Relaxed structures: Fm-3m Xe(100) on P42/mnm FeGa3(001)

2 cells of Xe(100) on 1 of FeGa3(001), with [010] along [100]; the film is strained by +0.8% and +0.8% in the plane and −0.6% along its normal. The learned potential PET-MAD placed the film on the substrate, for up to three pairs of terminations. DFT then relaxed up to 6 Å on each side of the interface, with the rest of the substrate held and the rest of the film rigid, and the same atoms of each slab alone.

The interface (Fe14Ga42Xe12), relaxed in r2SCAN+rVV10:
68
Lattice="6.1677 0 0 0 6.1677 0 0 0 56" pbc="T T F"
Ga 5.197 1.046 7.575
Ga 4.296 3.467 7.678
Ga 2.995 6.121 8.711
Ga 0.485 3.198 8.757
Fe 5.194 5.211 8.896
Fe 0.89 0.898 9.036
Ga 5.188 0.991 10.483
Ga 0.973 5.196 10.472
Ga 2.158 2.087 10.603
Ga 4.057 4.047 10.601
Ga 0.004 3.089 12.145
Fe 4.046 2.122 12.171
Fe 2.128 4.041 12.179
Ga 3.091 6.158 12.152
Ga 2.126 2.126 13.704
Ga 4.042 4.042 13.704
Ga 5.21 0.958 13.874
Ga 0.958 5.21 13.874
Ga 3.084 0 15.404
Fe 0.966 0.966 15.404
Ga 0 3.084 15.404
Fe 5.202 5.202 15.404
Ga 5.21 0.958 16.935
Ga 0.958 5.21 16.935
Ga 2.126 2.126 17.105
Ga 4.042 4.042 17.105
Ga 3.084 0 18.635
Fe 4.05 2.118 18.635
Ga 0 3.084 18.635
Fe 2.118 4.05 18.635
Ga 2.126 2.126 20.165
Ga 4.042 4.042 20.165
Ga 5.21 0.958 20.335
Ga 0.958 5.21 20.335
Ga 3.084 0 21.865
Fe 0.966 0.966 21.865
Ga 0 3.084 21.865
Fe 5.202 5.202 21.865
Ga 5.21 0.958 23.396
Ga 0.958 5.21 23.396
Ga 2.126 2.126 23.566
Ga 4.042 4.042 23.566
Fe 4.051 2.116 25.096
Ga 0.004 3.099 25.112
Fe 2.125 4.04 25.101
Ga 3.062 6.162 25.113
Ga 2.123 2.116 26.66
Ga 4.075 4.009 26.657
Ga 5.16 0.963 26.756
Ga 1.002 5.155 26.857
Fe 5.279 5.296 28.226
Fe 0.927 0.961 28.39
Ga 0.008 3.156 28.543
Ga 3.003 5.724 28.457
Ga 2.681 1.865 29.62
Ga 5.083 0.97 29.682
Xe 3.094 5.406 32.665
Xe 0.147 2.428 32.96
Xe 3.199 2.358 35.952
Xe 0.111 5.448 35.978
Xe 0.112 2.364 39.091
Xe 3.196 5.448 39.091
Xe 3.196 2.364 42.133
Xe 0.112 5.448 42.133
Xe 0.115 2.371 45.21
Xe 3.199 5.455 45.21
Xe 3.177 2.365 48.321
Xe 0.093 5.449 48.321

The strained slab of Fm-3m Xe(100) alone (Xe12), relaxed in r2SCAN+rVV10:
12
Lattice="6.1677 0 0 0 6.1677 0 0 0 28.8" pbc="T T F"
Xe 0.107 2.361 6.664
Xe 3.191 5.445 6.667
Xe 3.188 2.363 9.81
Xe 0.103 5.446 9.81
Xe 0.112 2.368 12.906
Xe 3.195 5.452 12.906
Xe 3.195 2.368 15.947
Xe 0.112 5.452 15.947
Xe 0.115 2.375 19.025
Xe 3.199 5.459 19.025
Xe 3.176 2.369 22.136
Xe 0.092 5.453 22.136

The interface (Fe14Ga42Xe12), relaxed in r2SCAN+rVV10:
68
Lattice="6.1677 0 0 0 6.1677 0 0 0 56" pbc="T T F"
Ga 2.208 2.197 7.564
Ga 3.964 3.948 7.569
Ga 0.009 3.088 8.737
Ga 3.071 6.151 8.746
Fe 5.279 5.283 8.946
Fe 0.884 0.885 8.951
Ga 5.145 1.02 10.42
Ga 1.008 5.152 10.435
Ga 2.113 2.107 10.6
Ga 4.065 4.058 10.606
Fe 4.043 2.126 12.158
Ga 0.001 3.076 12.153
Fe 2.124 4.043 12.161
Ga 3.086 6.166 12.153
Ga 2.126 2.126 13.694
Ga 4.042 4.042 13.694
Ga 5.21 0.958 13.864
Ga 0.958 5.21 13.864
Ga 3.084 0 15.394
Fe 0.966 0.966 15.394
Ga 0 3.084 15.394
Fe 5.202 5.202 15.394
Ga 5.21 0.958 16.925
Ga 0.958 5.21 16.925
Ga 2.126 2.126 17.094
Ga 4.042 4.042 17.094
Ga 3.084 0 18.625
Fe 4.05 2.118 18.625
Ga 0 3.084 18.625
Fe 2.118 4.05 18.625
Ga 2.126 2.126 20.155
Ga 4.042 4.042 20.155
Ga 5.21 0.958 20.325
Ga 0.958 5.21 20.325
Ga 3.084 0 21.855
Fe 0.966 0.966 21.855
Ga 0 3.084 21.855
Fe 5.202 5.202 21.855
Ga 5.21 0.958 23.386
Ga 0.958 5.21 23.386
Ga 2.126 2.126 23.555
Ga 4.042 4.042 23.555
Ga 3.084 0.002 25.088
Fe 4.046 2.123 25.091
Ga 0.001 3.084 25.088
Fe 2.123 4.046 25.092
Ga 2.113 2.114 26.639
Ga 4.06 4.061 26.633
Ga 5.118 1.055 26.863
Ga 1.053 5.119 26.863
Fe 0.867 0.869 28.3
Fe 5.3 5.301 28.302
Ga 3.088 0.012 28.56
Ga 0.009 3.089 28.56
Ga 3.944 3.947 29.628
Ga 2.21 2.213 29.658
Xe 5.588 2.473 32.919
Xe 2.473 5.59 32.917
Xe 2.513 2.532 36.02
Xe 5.591 5.61 36.022
Xe 5.599 2.544 39.089
Xe 2.515 5.628 39.089
Xe 2.515 2.544 42.131
Xe 5.599 5.628 42.131
Xe 5.602 2.551 45.208
Xe 2.518 5.635 45.208
Xe 2.496 2.545 48.319
Xe 5.58 5.629 48.319
